Relaxed surfaces of AlCl3 (C2/m)

Miller indices refer to the conventional cell with roughly a = 5.9 Å, b = 10.2 Å, c = 6.1 Å, beta = 108.3°. A slab's termination, or an adsorbate's site, needn't be the most stable one. Unless it was free, the lattice is the bulk crystal's, which may come from another functional.

A (001) slab (6 Al and 18 Cl atoms), relaxed in r2SCAN+rVV10:
24
Lattice="5.9243 0 0 -2.9621 5.1271 0 0 0 28.2025" pbc="T T F"
Cl 5.085 0 6.959
Cl 1.904 1.832 6.959
Cl -1.059 3.295 6.959
Al 0 1.709 8.285
Al 2.962 3.418 8.285
Cl 0.842 0 9.619
Cl 4.019 1.829 9.608
Cl 1.057 3.298 9.608
Cl 3.157 0 12.768
Cl -0.021 1.828 12.78
Cl 2.941 3.299 12.78
Al 3.997 1.708 14.101
Al 1.034 3.419 14.101
Cl 4.836 0 15.434
Cl 2.09 1.828 15.422
Cl -0.872 3.299 15.422
Cl 1.227 0 18.584
Cl 3.974 1.829 18.595
Cl 1.012 3.298 18.595
Al 2.069 1.709 19.917
Al -0.894 3.418 19.917
Cl 2.908 0 21.244
Cl 0.165 1.832 21.244
Cl 3.127 3.295 21.244

A (11-2) slab (8 Al and 24 Cl atoms), relaxed in r2SCAN+rVV10:
32
Lattice="5.9213 0 0 -0.9583 10.3698 0 0 0 24.7284" pbc="T T F"
Cl 1.49 6.234 5.772
Cl -0.374 9.018 6.922
Al 0.251 6.905 7.3
Cl 4.54 5.748 7.894
Cl 3.364 0.146 7.964
Cl 0.41 1.369 8.782
Al 0.515 9.701 9.003
Cl 1.399 7.516 9.121
Cl 3.587 2.868 9.829
Al 4.436 0.727 9.957
Cl 4.544 9.026 10.153
Cl 0.427 4.389 10.86
Cl 1.578 10.238 10.986
Cl 3.379 5.602 11.67
Al 4.442 3.55 11.88
Cl 5.292 1.382 12.007
Cl 0.636 7.117 12.721
Al 1.486 4.949 12.848
Cl 2.548 2.897 13.059
Cl 3.391 8.631 13.743
Cl 5.501 4.11 13.868
Cl 0.425 9.842 14.576
Al 1.492 7.772 14.772
Cl 2.341 5.631 14.9
Cl 4.529 0.983 15.607
Al 4.454 9.168 15.726
Cl -0.404 7.13 15.947
Cl 1.387 2.751 16.834
Cl 2.563 8.353 16.764
Al 5.676 1.593 17.429
Cl -0.578 9.851 17.806
Cl 4.438 2.264 18.956

A (111) slab (8 Al and 24 Cl atoms), relaxed in r2SCAN+rVV10:
32
Lattice="5.9213 0 0 1.9933 8.9423 0 0 0 26.1969" pbc="T T F"
Cl 3.496 7.682 5.671
Cl 5.332 4.989 7.079
Al 4.72 7.132 7.256
Cl 6.346 8.339 7.765
Cl 2.563 3.585 8.277
Cl 3.555 6.697 9.115
Cl 5.516 2.473 9.225
Al 4.448 4.517 9.221
Al 1.488 3.239 10.317
Cl 6.345 5.314 10.284
Cl 2.331 1.085 10.426
Cl 3.386 4.201 11.255
Cl 7.494 8.626 11.614
Cl 0.631 2.809 12.43
Al 1.476 0.646 12.542
Cl 4.531 7.523 12.577
Cl 3.383 1.419 13.62
Al 6.438 8.296 13.655
Cl 7.284 6.133 13.767
Cl 0.42 0.316 14.583
Cl 4.529 4.741 14.942
Cl 5.584 7.857 15.771
Cl 1.57 3.628 15.913
Al 6.426 5.703 15.879
Al 3.466 4.425 16.976
Cl 2.398 6.47 16.971
Cl 4.36 2.245 17.082
Cl 5.351 5.357 17.92
Cl 1.569 0.603 18.432
Al 3.194 1.81 18.941
Cl 2.583 3.953 19.118
Cl 4.418 1.261 20.526

A (021) slab (6 Al and 18 Cl atoms), relaxed in r2SCAN+rVV10:
24
Lattice="5.9243 0 0 1.0344 7.7477 0 0 0 24.807" pbc="T T F"
Cl 5.858 0.465 5.886
Al 4.614 0.159 7.517
Cl 5.046 5.76 7.67
Cl 2.97 1.409 7.82
Cl 1.89 4.583 9.051
Cl 5.757 0.035 9.441
Al 5.925 5.628 9.852
Cl 4.866 3.599 10.159
Cl 4.024 6.559 10.793
Al 2.96 4.511 11.116
Cl 2.121 2.39 11.527
Cl 1.061 5.593 11.909
Cl 4.863 1.193 12.898
Cl 3.803 4.396 13.28
Al 2.964 2.275 13.691
Cl 1.9 0.227 14.014
Cl 1.058 3.187 14.648
Al 5.923 1.158 14.955
Cl 6.092 6.75 15.366
Cl 4.034 2.203 15.756
Cl 2.954 5.377 16.987
Cl 0.879 1.025 17.137
Al 1.311 6.627 17.29
Cl 5.99 6.32 18.921

A (11-1) slab (6 Al and 18 Cl atoms), relaxed in r2SCAN+rVV10:
24
Lattice="5.9213 0 0 1.9993 6.7613 0 0 0 27.2549" pbc="T T F"
Cl 5.393 0.448 6.303
Al 4.158 0.421 7.967
Cl 4.515 5.898 8.05
Cl 3.548 2.496 8.532
Cl 5.322 0.203 9.875
Cl 6.341 3.408 10.108
Al 4.443 2.229 10.685
Cl 3.379 4.168 11.371
Cl 2.552 1.126 11.458
Al 1.485 3.076 12.148
Cl 5.503 1.876 12.719
Cl 6.555 5.078 12.961
Cl 2.336 2.798 14.294
Cl 3.388 6 14.536
Al 1.485 4.8 15.107
Cl 6.339 6.75 15.797
Cl 5.512 3.708 15.884
Al 4.448 5.647 16.57
Cl 2.55 4.469 17.147
Cl 1.57 0.912 17.38
Cl 5.343 5.38 18.723
Cl 4.376 1.979 19.205
Al 2.733 0.694 19.288
Cl 1.498 0.667 20.952

A (110) slab (6 Al and 18 Cl atoms), relaxed in r2SCAN+rVV10:
24
Lattice="5.9213 0 0 -0.9644 6.0437 0 0 0 28.0246" pbc="T T F"
Cl 0.528 0.839 6.055
Cl 3.38 2.604 7.438
Al 1.76 1.309 7.652
Cl 1.41 5.476 8.719
Cl 0.585 1.975 9.451
Cl 4.543 4.964 10.474
Al 1.475 0.225 10.733
Cl 3.375 1.471 11.203
Cl 1.574 4.566 11.896
Al 3.479 5.805 12.365
Cl 0.417 1.078 12.617
Cl 4.329 4.067 13.648
Cl 3.592 0.56 14.376
Cl 1.583 3.549 15.408
Al 3.478 4.865 15.659
Cl 0.425 0.061 16.129
Cl 4.545 3.156 16.821
Al 0.524 4.402 17.291
Cl 2.413 5.707 17.551
Cl 1.414 2.652 18.573
Cl -0.375 5.195 19.305
Al 0.24 3.318 20.373
Cl 4.54 2.023 20.586
Cl 1.471 3.788 21.97

A (010) slab (6 Al and 18 Cl atoms), relaxed in r2SCAN+rVV10:
24
Lattice="5.9243 0 0 -1.9277 5.8086 0 0 0 27.83" pbc="T T F"
Cl 4.443 1.063 6.229
Cl -0.447 4.746 6.229
Al 0 0 7.22
Cl 0.882 1.341 8.8
Cl 3.114 4.468 8.8
Al 0 0 10.502
Cl 4.025 1.321 10.612
Cl -0.028 4.488 10.612
Cl 1.058 1.32 12.093
Cl 2.939 4.489 12.093
Al 2.962 0 12.206
Cl 3.803 1.333 13.915
Cl 0.194 4.476 13.915
Al 2.962 0 15.624
Cl 1.058 1.32 15.737
Cl 2.939 4.489 15.737
Cl 4.025 1.321 17.218
Cl -0.028 4.488 17.218
Al 0 0 17.328
Cl 0.882 1.341 19.03
Cl 3.114 4.468 19.03
Al 0 0 20.61
Cl 4.443 1.063 21.601
Cl -0.447 4.746 21.601
